Relaxed point defects in Ca3MoO6 (R3)

Each is one defect in a periodic cell, named by the atoms that it adds and removes. Nearby atoms may have rearranged, and its site needn't be the most stable one. Unless it was free, the lattice is the bulk crystal's, which may come from another functional.

One O vacancy (Ca18Mo6O35, charge +2), loosely relaxed in r2SCAN:
59
Lattice="5.6532 -6.5278 -4.7926 -2.8266 8.1597 -4.7926 5.6532 6.5278 4.7926" pbc="T T T"
O 1.613 2.912 -7.917
Ca 2.885 1.676 -6.384
O 3.223 6.087 -5.633
O 3.501 3.654 -5.472
O 4.149 0.12 -5.396
O 6.548 1.16 -5.411
O 6.966 5.129 -5.326
Ca 5.792 3.217 -4.913
Mo 5.624 0.005 -4.112
Mo 3.019 4.916 -4.15
Mo 8.478 4.893 -4.102
O 1.728 3.764 -3.521
O 2.181 6.395 -3.336
O 4.568 -1.245 -3.189
O 5.046 1.573 -3.226
O -1.192 4.556 -3.225
O 4.542 4.771 -3.222
O 4.616 8.486 -3.168
O -0.992 8.578 -3.173
O 1.637 9.546 -3.234
O 1.594 -0.336 -3.084
O 7.196 -0.248 -3.096
O 7.438 3.653 -3.135
O 8.015 6.416 -3.12
Ca 5.73 -3.295 -2.984
Ca 2.762 1.639 -2.498
Ca 8.506 1.627 -2.418
Ca -0.054 6.503 -2.442
Ca 5.805 6.613 -2.364
Ca 0.004 3.281 -1.674
Ca 2.805 8.098 -1.699
Ca 8.362 -1.653 -1.56
Ca 2.854 -1.592 -1.631
Ca 5.638 3.265 -1.622
O 3.442 0.308 -0.652
O 3.628 2.914 -0.69
O 9.068 0.231 -0.563
O 4.19 6.726 -0.559
O 3.322 9.986 -0.596
O 3.791 12.605 -0.561
O 1.254 1.836 -0.515
O 6.998 1.877 -0.513
O 9.453 2.846 -0.488
O 0.628 5.083 -0.508
O 6.251 5.117 -0.517
O 6.64 7.724 -0.501
Ca 5.632 0.085 -0.111
Ca 8.478 4.877 -0.063
Ca 5.475 9.598 -0.108
Ca 2.84 4.945 0.012
Mo 2.846 1.655 0.638
Mo 8.49 1.608 0.711
Mo 5.652 6.473 0.727
O 2.357 3.196 1.625
O 5.122 8.057 1.64
O 4.574 5.312 1.709
O 8.015 3.096 1.784
Ca 5.667 3.276 2.368
Ca 5.648 6.492 4.706

One Ca vacancy (Ca17Mo6O36, charge -2), loosely relaxed in r2SCAN:
59
Lattice="5.6532 -6.5278 -4.7926 -2.8266 8.1597 -4.7926 5.6532 6.5278 4.7926" pbc="T T T"
Ca 2.853 1.63 -9.517
O 1.567 2.987 -7.925
Ca 2.832 1.623 -6.318
O 1.308 5.095 -5.476
O 4.167 0.083 -5.436
O 3.444 3.565 -5.433
O 6.983 5.079 -5.368
O 3.664 6.208 -5.439
Ca 5.663 3.246 -5.011
Ca 0.031 3.308 -4.893
Mo 5.643 -0.016 -4.162
Mo 2.817 4.919 -4.171
O 5.233 1.51 -3.264
O 4.452 4.633 -3.268
O 4.615 -1.28 -3.222
O 7.272 -0.315 -3.203
O 7.458 3.629 -3.212
O 1.709 3.81 -3.244
O -1.219 4.612 -3.176
O 2.325 6.472 -3.201
O 4.622 8.544 -3.205
O 7.933 6.411 -3.145
O -1.06 8.549 -3.005
O 1.613 9.521 -3.03
Ca 5.696 -3.264 -2.513
Ca 8.453 1.614 -2.47
Ca 0.051 6.542 -2.51
Ca 5.638 6.499 -2.486
Ca 2.836 -1.511 -1.691
Ca 0.101 3.195 -1.676
Ca 5.53 3.212 -1.716
Ca 8.463 -1.611 -1.606
Ca 2.853 8.158 -1.615
O 6.247 5.112 -0.694
O 0.907 7.719 -0.661
O 6.461 7.761 -0.654
O 9.151 0.272 -0.595
O 6.965 1.796 -0.623
O 9.395 2.855 -0.62
O 0.665 5.109 -0.637
O 4.116 6.593 -0.647
O 3.486 10.076 -0.623
O 3.726 12.687 -0.589
O 3.782 2.842 -0.391
O 3.398 0.147 -0.334
O 1.24 1.856 -0.325
Ca 8.449 4.871 -0.134
Ca 5.633 0.043 -0.002
Ca 2.812 4.861 0.002
Mo 5.642 6.52 0.63
Mo 2.824 1.625 0.687
Mo 8.489 1.649 0.65
Mo 2.846 11.424 0.659
O 7.172 6.12 1.519
O 7.907 3.17 1.58
O 4.57 5.296 1.605
O 5.048 8.054 1.561
O 2.313 3.155 1.777
Ca 5.615 3.293 2.305

One Mo vacancy (Ca18Mo5O36, charge -6), loosely relaxed in r2SCAN:
59
Lattice="5.6532 -6.5278 -4.7926 -2.8266 8.1597 -4.7926 5.6532 6.5278 4.7926" pbc="T T T"
O 1.52 3.019 -7.847
O 4.394 2.038 -7.568
Ca 5.801 3.345 -6.449
Ca 2.813 1.708 -6.155
O 1.299 4.897 -5.502
O 4.115 0.071 -5.383
O 3.653 3.681 -5.397
O 3.526 6.305 -5.407
O 6.431 1.392 -5.245
O 6.748 4.995 -4.932
Ca -2.254 8.298 -4.687
Mo 2.825 4.947 -4.229
Mo 5.643 0.006 -4.141
Mo 8.429 4.925 -4.131
O 4.717 -1.485 -3.35
O 1.644 -0.235 -3.261
O 1.818 3.595 -3.263
O 4.753 8.341 -3.267
O 7.249 -0.173 -3.161
O -1.079 4.796 -3.245
O 2.116 6.432 -3.234
O 4.306 4.826 -3.101
O 8.013 6.497 -3.091
O 4.842 1.234 -2.992
O 1.974 9.436 -2.905
Ca 5.933 -3.427 -2.782
O 8.116 -3.022 -2.835
O 7.739 3.888 -2.62
Ca -0.081 6.706 -2.572
Ca 8.547 1.734 -2.515
Ca 5.778 6.437 -2.421
Ca 5.655 3.202 -2.106
Ca 2.816 -1.835 -1.832
Ca 2.742 1.648 -1.809
Ca -0.031 3.456 -1.665
Ca 2.85 8.028 -1.549
Ca 8.431 -1.501 -1.395
O 6.967 1.677 -0.673
O 0.754 5.315 -0.701
O 3.603 12.459 -0.671
O 9.364 0.353 -0.637
O 4.14 2.922 -0.621
O 9.413 2.85 -0.583
O 6.378 7.765 -0.649
O 3.023 -0.154 -0.543
O 6.204 5.034 -0.5
O 4.098 6.522 -0.485
O 1.112 2.249 -0.379
Ca 8.432 4.811 -0.309
O 3.289 9.746 -0.087
Ca 5.215 0.137 -0.01
Ca 2.751 4.557 0.046
Ca 5.606 9.821 0.04
Mo 8.536 1.525 0.612
Mo 5.62 6.516 0.721
Ca 5.46 3.207 1.164
O 7.794 3.071 1.46
O 5.132 8.087 1.654
O 4.67 5.355 1.78

One Mo vacancy (Ca18Mo5O36, charge -5, atomic moments summing to 0.8 μB), loosely relaxed in r2SCAN:
59
Lattice="5.6532 -6.5278 -4.7926 -2.8266 8.1597 -4.7926 5.6532 6.5278 4.7926" pbc="T T T"
O 1.543 3.012 -7.825
O 4.39 1.872 -7.68
Ca 5.719 3.296 -6.614
Ca 2.82 1.661 -6.203
O 1.306 4.978 -5.466
O 4.125 0.066 -5.386
O 3.603 3.646 -5.413
O 3.591 6.287 -5.393
O 6.422 1.343 -5.342
O 6.835 4.885 -5.118
Ca -0.009 3.311 -4.751
Ca -2.575 8.202 -4.613
Mo 2.868 4.929 -4.187
Mo 8.416 4.863 -4.162
Mo 5.642 0.043 -4.147
O 4.627 -1.353 -3.265
O 1.642 -0.238 -3.226
O 7.254 -0.137 -3.156
O 1.86 3.597 -3.24
O -1.082 4.697 -3.184
O 4.394 4.833 -3.16
O 2.18 6.403 -3.187
O 4.699 8.431 -3.177
O 4.913 1.352 -3.07
O 7.867 6.413 -3.09
O 1.948 9.447 -2.972
O 7.9 -3.04 -2.928
O 7.763 3.767 -2.743
Ca 5.745 -3.238 -2.556
Ca -0.061 6.604 -2.549
Ca 8.547 1.666 -2.402
Ca 5.706 6.506 -2.351
Ca 5.688 3.269 -2.082
Ca 2.841 1.692 -1.986
Ca 2.738 -1.774 -1.738
Ca -0.006 3.403 -1.654
Ca 2.835 8.077 -1.551
Ca 8.493 -1.602 -1.452
O 4.07 3.052 -0.695
O 3.234 -0.014 -0.613
O 9.236 0.303 -0.563
O 6.935 1.788 -0.57
O 1.133 1.947 -0.565
O 0.714 5.227 -0.626
O 6.425 7.777 -0.582
O 9.447 2.832 -0.525
O 6.25 5.053 -0.504
O 4.128 6.566 -0.495
O 3.656 12.592 -0.524
O 3.399 9.845 -0.271
Ca 8.481 4.829 -0.221
Ca 5.369 0.099 0.021
Ca 2.787 4.682 0.079
Mo 8.513 1.566 0.694
Mo 5.64 6.526 0.739
Ca 5.498 3.173 1.064
O 7.836 3.117 1.538
O 5.104 8.065 1.676
O 4.663 5.309 1.751

One interstitial O atom (Ca18Mo6O37, charge -2), loosely relaxed in r2SCAN:
61
Lattice="5.6532 -6.5278 -4.7926 -2.8266 8.1597 -4.7926 5.6532 6.5278 4.7926" pbc="T T T"
O 1.55 3.021 -7.912
Ca 2.816 1.713 -6.396
O 4.152 0.246 -5.391
O 6.552 1.353 -5.407
O 3.478 3.571 -5.404
O 3.699 6.151 -5.396
O 1.272 5.106 -5.326
O 6.963 5.214 -5.142
Ca 5.685 3.354 -4.889
Ca -0.013 3.319 -4.762
Ca 8.463 8.148 -4.792
Mo 5.704 0.047 -4.19
Mo 2.831 4.913 -4.113
Mo 8.536 4.93 -4.022
O 1.683 -0.262 -3.344
O 4.618 -1.178 -3.237
O 7.279 -0.249 -3.163
O 5.192 1.599 -3.219
O 1.837 3.618 -3.191
O 4.465 4.652 -3.203
O -1.091 8.638 -3.191
O 4.633 8.551 -3.168
O 1.635 9.313 -3.213
O 7.503 3.67 -3.069
O -1.172 4.657 -3.073
O 2.316 6.403 -3.134
O 8.002 6.448 -3.025
Ca 2.938 1.561 -2.558
Ca 5.69 6.543 -2.467
Ca 0.035 6.694 -2.527
Ca 5.576 -3.203 -2.439
Ca 8.537 1.666 -2.42
Ca 2.597 11.336 -2.406
Ca 8.486 -1.575 -1.556
Ca 2.772 -1.545 -1.639
Ca 5.646 3.286 -1.633
Ca 2.858 8.155 -1.618
Ca 0.204 3.202 -1.412
O 1.414 1.324 -0.963
O 3.65 2.87 -0.728
O 0.698 5.356 -0.708
O 3.552 0.254 -0.6
O 9.119 0.307 -0.576
O 6.984 1.818 -0.592
O 9.407 2.898 -0.557
O 6.279 5.18 -0.647
O 4.143 6.619 -0.568
O 6.488 7.846 -0.639
O 3.407 10.051 -0.513
O 3.745 12.646 -0.51
Ca 8.499 4.949 -0.168
Ca 5.661 0.033 -0.033
Ca 2.807 4.819 0.114
Mo 2.748 1.736 0.595
O 1.245 3.069 0.624
Mo 8.461 1.697 0.697
Mo 5.664 6.571 0.657
O 7.862 3.201 1.617
O 5.114 8.111 1.596
O 4.724 5.404 1.744
O 3.173 3.158 1.883

One interstitial O atom (Ca18Mo6O37, charge -1, atomic moments summing to 0.9 μB), loosely relaxed in r2SCAN:
61
Lattice="5.6532 -6.5278 -4.7926 -2.8266 8.1597 -4.7926 5.6532 6.5278 4.7926" pbc="T T T"
O 1.565 3.025 -7.912
Ca 2.831 1.698 -6.395
O 4.155 0.221 -5.379
O 6.542 1.339 -5.412
O 3.473 3.558 -5.386
O 3.705 6.146 -5.393
O 1.291 5.097 -5.348
O 6.968 5.216 -5.165
Ca 5.687 3.359 -4.888
Ca -0.013 3.315 -4.812
Ca 8.444 8.131 -4.78
Mo 5.701 0.046 -4.176
Mo 2.832 4.92 -4.108
Mo 8.528 4.927 -4.036
O 1.668 -0.24 -3.281
O 4.637 -1.196 -3.221
O 7.284 -0.262 -3.171
O 5.185 1.589 -3.203
O 1.817 3.641 -3.183
O 4.452 4.651 -3.185
O 2.303 6.425 -3.152
O -1.055 8.605 -3.204
O 4.636 8.551 -3.168
O 1.659 9.379 -3.238
O 7.494 3.673 -3.088
O -1.17 4.642 -3.097
O 8.005 6.448 -3.039
Ca 2.934 1.613 -2.574
Ca 5.693 6.544 -2.457
Ca 0.022 6.638 -2.508
Ca 5.603 -3.214 -2.416
Ca 8.528 1.665 -2.424
Ca 2.612 11.393 -2.395
Ca 2.788 -1.574 -1.642
Ca 5.661 3.29 -1.622
Ca 2.856 8.162 -1.618
Ca 8.486 -1.554 -1.549
Ca 0.12 3.268 -1.515
O 1.383 1.421 -0.906
O 3.665 2.865 -0.695
O 0.7 5.321 -0.691
O 3.533 0.259 -0.61
O 9.127 0.319 -0.573
O 6.991 1.814 -0.591
O 9.404 2.908 -0.551
O 6.279 5.183 -0.617
O 4.147 6.648 -0.572
O 6.511 7.831 -0.623
O 3.403 10.065 -0.537
O 3.744 12.657 -0.523
Ca 5.683 0.024 -0.054
Ca 8.49 4.947 -0.123
Ca 2.837 4.851 0.066
Mo 2.827 1.67 0.613
O 1.299 2.941 0.566
Mo 8.464 1.696 0.7
Mo 5.668 6.58 0.665
O 7.856 3.198 1.625
O 5.113 8.119 1.6
O 4.693 5.391 1.716
O 3.018 3.137 1.931

One interstitial Ca atom (Ca19Mo6O36, charge +2), loosely relaxed in r2SCAN:
61
Lattice="5.6532 -6.5278 -4.7926 -2.8266 8.1597 -4.7926 5.6532 6.5278 4.7926" pbc="T T T"
O 1.579 2.868 -7.85
Ca 2.843 1.591 -6.355
O 3.604 3.556 -5.575
O 1.27 4.839 -5.624
O 3.47 6.232 -5.65
O 4.195 0.059 -5.401
O 6.521 1.206 -5.362
O 7.032 5.06 -5.26
Ca 5.744 3.272 -4.777
Mo 2.793 4.879 -4.615
Mo 5.637 0.056 -4.081
Mo 8.525 4.875 -4.014
O 4.423 4.757 -3.367
O 2.17 6.379 -3.351
O 1.841 3.631 -3.329
O 4.595 -1.245 -3.211
O 5.007 1.571 -3.184
O -1.013 8.527 -3.156
O 1.636 9.566 -3.17
O 1.632 -0.294 -3.106
O -1.182 4.569 -3.09
O 7.974 6.408 -3.076
O 4.609 8.481 -3.087
Ca 5.612 -3.321 -2.988
O 7.149 -0.148 -2.961
O 7.462 3.664 -3.023
Ca -0.039 6.538 -2.468
Ca 2.766 1.639 -2.427
Ca 5.734 6.5 -2.378
Ca 8.53 1.655 -2.313
Ca 2.864 11.438 -2.327
Ca 2.834 4.925 -1.781
Ca 2.877 -1.591 -1.583
Ca 0.016 3.28 -1.603
Ca 2.831 8.148 -1.572
Ca 5.63 3.224 -1.547
Ca 8.449 -1.662 -1.269
O 3.477 0.384 -0.602
O 3.564 3.083 -0.551
O 9.09 0.264 -0.499
O 7.014 1.847 -0.485
O 0.859 5.104 -0.476
O 6.23 5.094 -0.464
O 4.045 6.495 -0.507
O 6.517 7.692 -0.526
O 3.404 9.997 -0.492
O 3.819 12.619 -0.456
O 1.261 1.839 -0.433
O 9.523 2.851 -0.371
Ca 5.644 0.082 0.011
Ca 8.478 4.845 -0.045
Ca 5.594 9.71 -0.02
Mo 2.818 1.637 0.74
Ca 2.846 4.946 0.746
Mo 8.47 1.608 0.803
Mo 5.692 6.489 0.763
O 5.097 8.044 1.645
O 7.935 3.135 1.723
O 2.314 3.084 1.859
O 4.698 5.359 1.929
Ca 5.647 6.486 4.748

One interstitial Ca atom (Ca19Mo6O36, charge +1, atomic moments summing to 0.9 μB), loosely relaxed in r2SCAN:
61
Lattice="5.6532 -6.5278 -4.7926 -2.8266 8.1597 -4.7926 5.6532 6.5278 4.7926" pbc="T T T"
O 1.587 2.898 -7.875
Ca 2.838 1.592 -6.365
O 1.246 4.894 -5.584
O 3.527 6.238 -5.607
O 3.583 3.503 -5.522
O 4.195 0.067 -5.408
O 6.522 1.221 -5.358
O 7.035 5.042 -5.284
Ca 5.717 3.279 -4.78
Mo 2.801 4.875 -4.516
Mo 5.643 0.046 -4.09
Mo 8.525 4.869 -4.029
O 1.766 3.574 -3.268
O 4.513 4.707 -3.297
O 2.179 6.463 -3.29
O 4.6 -1.254 -3.227
O 5.021 1.55 -3.173
O -1.019 8.524 -3.163
O 1.629 9.572 -3.177
O 1.625 -0.286 -3.12
O -1.191 4.586 -3.086
O 7.959 6.408 -3.095
O 4.618 8.505 -3.09
O 7.158 -0.167 -2.972
O 7.476 3.652 -3.041
Ca 5.615 -3.3 -2.724
Ca -0.014 6.54 -2.476
Ca 2.769 1.638 -2.442
Ca 5.724 6.502 -2.406
Ca 8.513 1.646 -2.324
Ca 2.868 11.434 -2.343
Ca 2.836 4.911 -1.824
Ca 2.872 -1.592 -1.58
Ca 5.63 3.236 -1.568
Ca 0.016 3.281 -1.588
Ca 2.829 8.145 -1.585
Ca 8.454 -1.664 -1.288
O 3.487 0.377 -0.607
O 9.098 0.262 -0.508
O 1.281 1.81 -0.477
O 6.998 1.835 -0.494
O 3.571 3.08 -0.547
O 0.861 5.131 -0.503
O 6.241 5.1 -0.481
O 4.045 6.491 -0.509
O 6.501 7.695 -0.543
O 3.428 10.005 -0.504
O 3.8 12.63 -0.474
O 9.464 2.848 -0.438
Ca 5.652 0.053 0.006
Ca 8.48 4.854 -0.046
Ca 5.629 9.737 -0.012
Mo 2.815 1.634 0.721
Ca 2.834 4.929 0.72
Mo 5.679 6.496 0.748
Mo 8.474 1.623 0.782
O 5.074 8.034 1.639
O 7.937 3.154 1.701
O 2.303 3.078 1.845
O 4.694 5.337 1.901
Ca 5.646 6.494 4.757

O in place of one Ca atom (Ca17Mo6O37, charge +2), loosely relaxed in r2SCAN:
60
Lattice="5.6532 -6.5278 -4.7926 -2.8266 8.1597 -4.7926 5.6532 6.5278 4.7926" pbc="T T T"
Ca 2.821 1.63 -9.337
O 1.491 3.043 -7.959
O 2.833 1.814 -5.889
O 1.592 1.618 -5.467
O 3.366 3.007 -5.471
O 6.073 -1.381 -5.357
O 1.367 4.967 -5.415
O 6.954 5.032 -5.367
O 3.675 5.927 -5.386
O 4.102 0.165 -5.336
O 6.552 1.169 -5.336
Ca 5.687 3.235 -4.895
Mo 8.468 4.883 -4.093
Mo 5.67 0.052 -4.012
Mo 2.664 5.026 -4.019
O 4.317 4.591 -3.265
O 1.58 -0.299 -3.245
O 7.27 -0.29 -3.15
O 5.035 1.562 -3.178
O 7.385 3.615 -3.192
O 1.749 3.663 -3.169
O -1.222 4.545 -3.181
O 4.565 8.495 -3.226
O -0.963 8.626 -3.151
O 1.632 9.531 -3.23
O 4.633 -1.208 -3.097
O 7.954 6.332 -3.105
O 2.117 6.465 -3.123
Ca 5.641 -3.327 -2.561
Ca 5.726 6.553 -2.595
Ca 8.482 1.67 -2.451
Ca 2.764 1.632 -2.442
Ca -0.251 6.584 -2.4
Ca 2.833 11.338 -2.393
Ca 8.464 -1.659 -1.589
Ca 2.791 -1.628 -1.616
Ca -0.036 3.203 -1.634
Ca 5.622 3.308 -1.617
Ca 2.809 8.181 -1.645
O 6.939 1.774 -0.663
O 3.652 2.94 -0.655
O 6.323 5.313 -0.683
O 9.128 0.234 -0.585
O 3.451 0.288 -0.641
O 1.271 1.753 -0.566
O 9.325 2.852 -0.632
O 4.29 6.739 -0.646
O 3.441 10.004 -0.599
O 3.689 12.654 -0.546
Ca 5.636 0.04 -0.145
Ca 2.702 4.892 -0.134
Ca 8.493 4.878 -0.093
Ca 5.604 9.809 -0.098
Mo 8.442 1.63 0.645
Mo 2.833 1.656 0.65
Mo 5.57 6.331 0.739
O 5.199 8.001 1.453
O 2.256 3.206 1.592
O 7.862 3.178 1.577
O 4.562 5.157 1.603

O in place of one Ca atom (Ca17Mo6O37, charge -2), loosely relaxed in r2SCAN:
60
Lattice="5.6532 -6.5278 -4.7926 -2.8266 8.1597 -4.7926 5.6532 6.5278 4.7926" pbc="T T T"
Ca 2.839 1.642 -9.493
O 1.588 3.01 -7.911
Ca 2.807 1.623 -6.312
O 4.184 0.106 -5.465
O 3.358 3.597 -5.461
O 1.29 5.261 -5.456
O 6.99 5.095 -5.359
O 3.728 6.223 -5.448
Ca 5.624 3.237 -5.066
Ca 0.063 3.391 -4.973
Mo 5.644 -0.013 -4.197
Mo 2.814 4.967 -4.188
O 5.239 1.529 -3.3
O 1.684 3.876 -3.263
O 4.449 4.603 -3.326
O 4.579 -1.202 -3.208
O 7.266 -0.337 -3.223
O 7.469 3.616 -3.229
O -1.215 4.595 -3.168
O 2.383 6.522 -3.191
O 4.64 8.585 -3.189
O 7.982 6.413 -3.133
O -0.927 8.626 -2.83
O 1.748 9.628 -2.844
Ca 5.662 6.474 -2.619
Ca 5.61 -3.178 -2.5
Ca 8.411 1.595 -2.459
Ca 0.097 6.482 -2.524
Ca 0.11 3.067 -1.764
Ca 2.772 -1.211 -1.691
Ca 5.508 3.223 -1.735
Ca 8.508 -1.605 -1.645
O 1.251 1.092 -1.457
Ca 2.958 8.143 -1.529
O 6.294 5.119 -0.832
O 4.111 6.403 -0.8
O 6.382 7.792 -0.765
O 0.956 7.704 -0.671
O 9.127 0.253 -0.567
O 6.968 1.846 -0.6
O 9.423 2.823 -0.639
O 0.605 5.056 -0.639
O 3.522 10.134 -0.647
O 3.764 12.717 -0.567
O 3.854 2.789 -0.287
O 1.281 1.924 -0.203
Ca 8.472 4.861 -0.217
O 3.477 0.152 -0.097
Ca 5.742 0.031 -0.005
Ca 2.755 4.773 -0.029
Mo 5.582 6.511 0.492
Mo 8.512 1.684 0.661
Mo 2.859 11.41 0.661
Mo 3.049 1.625 0.956
O 7.123 6.07 1.338
O 4.881 8.063 1.316
O 4.551 5.289 1.539
O 7.992 3.217 1.589
O 2.247 3.145 1.778
Ca 5.764 3.443 2.336

O in place of one Ca atom (Ca17Mo6O37, charge -4), loosely relaxed in r2SCAN:
60
Lattice="5.6532 -6.5278 -4.7926 -2.8266 8.1597 -4.7926 5.6532 6.5278 4.7926" pbc="T T T"
Ca 2.882 1.687 -9.522
O 1.549 3.006 -7.834
Ca 2.875 1.594 -6.278
O 4.231 0.011 -5.472
O 3.465 3.582 -5.483
O 1.337 5.198 -5.516
O 3.694 6.242 -5.462
O 7.002 5.175 -5.279
Ca 5.701 3.296 -5.06
Mo 5.687 -0.068 -4.205
Mo 2.815 4.955 -4.24
O 1.846 -0.494 -3.672
O 5.267 1.49 -3.323
O 1.692 3.839 -3.322
O 4.443 4.634 -3.31
O 4.74 -1.284 -3.188
O 7.344 -0.31 -3.221
O 2.373 6.492 -3.197
O 4.627 8.553 -3.164
O 7.502 3.657 -3.146
O -1.214 4.642 -3.115
O 1.688 9.537 -3.055
O 7.943 6.417 -3.049
O -0.979 8.492 -2.977
Ca 5.818 -3.288 -2.617
Ca 8.46 1.626 -2.482
Ca 0.126 6.483 -2.509
Ca 5.609 6.479 -2.312
O 0.489 0.612 -2.055
Ca 2.802 -1.365 -1.832
Ca 0.195 2.99 -1.736
Ca 5.469 3.168 -1.741
Ca 8.511 -1.547 -1.575
Ca 2.903 8.181 -1.563
O 6.096 5.002 -0.706
O 0.768 5.102 -0.652
O 0.935 7.748 -0.697
O 6.957 1.815 -0.6
O 9.443 2.82 -0.589
O 6.542 7.779 -0.561
O 3.441 10.159 -0.647
O 9.132 0.278 -0.518
O 3.646 2.832 -0.457
Ca 8.328 4.813 -0.543
O 4.164 6.718 -0.536
O 3.807 12.706 -0.514
O 3.376 0.219 -0.346
Ca 5.673 9.882 -0.244
Ca 5.644 0.056 0.021
Ca 2.97 4.957 0
O 1.116 2.131 0.147
Mo 8.503 1.669 0.69
Mo 2.888 11.472 0.687
Mo 2.838 1.653 0.769
Mo 5.767 6.696 0.919
O 4.805 8.403 1.255
O 7.889 3.163 1.619
O 4.629 5.312 1.628
O 2.549 3.108 2.018
Ca 5.604 3.339 2.311

O in place of one Ca atom (Ca17Mo6O37, charge +1, atomic moments summing to 0.9 μB), loosely relaxed in r2SCAN:
60
Lattice="5.6532 -6.5278 -4.7926 -2.8266 8.1597 -4.7926 5.6532 6.5278 4.7926" pbc="T T T"
Ca 2.821 1.632 -9.329
O 1.521 3.123 -8.027
O 2.733 1.953 -5.974
O 1.487 1.722 -5.55
O 3.323 3.135 -5.519
O 1.336 5.012 -5.388
O 6.93 4.989 -5.374
O 3.686 5.933 -5.36
O 6.587 1.161 -5.334
O 4.171 0.129 -5.238
Ca 5.649 3.172 -4.881
Mo 5.604 -0.021 -4.054
Mo 8.438 4.882 -4.098
Mo 2.658 5.01 -4.019
O 1.593 -0.26 -3.252
O 1.66 9.5 -3.26
O 1.741 3.64 -3.187
O 7.38 3.619 -3.187
O -1.248 4.567 -3.166
O 4.311 4.571 -3.25
O 4.583 8.513 -3.228
O -0.93 8.57 -3.171
O 4.621 -1.282 -3.061
O 7.269 -0.339 -3.132
O 5.12 1.528 -3.117
O 7.914 6.344 -3.128
O 2.136 6.448 -3.108
Ca 5.706 6.566 -2.578
Ca 5.678 -3.303 -2.53
Ca 2.833 1.644 -2.471
Ca 8.417 1.624 -2.488
Ca 2.813 11.32 -2.4
Ca -0.221 6.551 -2.322
Ca 8.46 -1.66 -1.586
Ca 2.771 -1.624 -1.618
Ca -0.026 3.195 -1.612
Ca 5.629 3.31 -1.614
Ca 2.807 8.177 -1.645
O 3.476 0.28 -0.674
O 6.935 1.779 -0.656
O 9.283 2.866 -0.684
O 6.327 5.325 -0.675
O 9.127 0.235 -0.586
O 1.298 1.72 -0.58
O 3.662 2.935 -0.647
O 4.299 6.755 -0.635
O 3.434 10.009 -0.596
O 3.653 12.654 -0.566
O 0.549 5.073 -0.547
Ca 5.653 0.02 -0.191
Ca 2.717 4.904 -0.073
Ca 8.501 4.901 -0.087
Ca 5.577 9.853 -0.057
Mo 2.844 1.628 0.638
Mo 8.44 1.656 0.623
Mo 5.582 6.361 0.744
O 5.178 8.011 1.47
O 2.296 3.153 1.622
O 7.838 3.193 1.568
O 4.59 5.171 1.617

O in place of one Ca atom (Ca17Mo6O37, charge -1, atomic moments summing to 0.8 μB), loosely relaxed in r2SCAN:
60
Lattice="5.6532 -6.5278 -4.7926 -2.8266 8.1597 -4.7926 5.6532 6.5278 4.7926" pbc="T T T"
O 1.626 3.014 -7.951
Ca 2.804 1.631 -6.318
O 4.183 0.13 -5.459
O 3.392 3.58 -5.439
O 6.992 5.09 -5.37
O 1.308 5.235 -5.441
O 3.757 6.185 -5.416
Ca 5.635 3.253 -4.958
Ca 0.064 3.375 -4.999
Ca 2.933 8.147 -4.801
Ca 8.444 8.083 -4.678
Mo 5.645 0.006 -4.192
Mo 2.821 4.927 -4.149
O 5.272 1.521 -3.255
O 1.688 3.827 -3.259
O 4.445 4.586 -3.265
O 4.592 -1.214 -3.225
O 7.275 -0.347 -3.239
O 7.471 3.619 -3.22
O -1.206 4.645 -3.207
O 2.38 6.499 -3.183
O 4.654 8.585 -3.169
O 7.959 6.406 -3.146
O -1.032 8.621 -3.034
O 1.739 9.591 -2.832
Ca 5.659 6.467 -2.581
Ca 5.617 -3.179 -2.458
Ca 8.395 1.578 -2.459
Ca 0.084 6.521 -2.535
Ca -0.016 3.226 -1.82
Ca 8.504 -1.62 -1.665
Ca 2.821 -1.327 -1.683
Ca 5.529 3.217 -1.69
O 1.175 1.202 -1.452
Ca 2.954 8.122 -1.51
O 6.303 5.111 -0.772
O 4.123 6.413 -0.775
O 0.612 5.1 -0.672
O 0.926 7.743 -0.681
O 6.4 7.781 -0.743
O 9.121 0.24 -0.571
O 6.969 1.827 -0.576
O 9.398 2.832 -0.644
O 3.512 10.125 -0.643
O 3.75 12.723 -0.598
O 1.387 2.055 -0.424
O 3.838 2.799 -0.279
O 3.487 0.192 -0.182
Ca 8.476 4.885 -0.167
Ca 2.751 4.796 -0.049
Mo 5.594 6.509 0.521
Mo 2.843 11.4 0.645
Mo 8.511 1.674 0.665
Mo 3.088 1.609 0.958
O 7.128 6.102 1.41
O 4.886 8.055 1.356
O 4.56 5.277 1.549
O 8.004 3.203 1.614
O 2.23 3.113 1.733
Ca 5.773 3.431 2.327
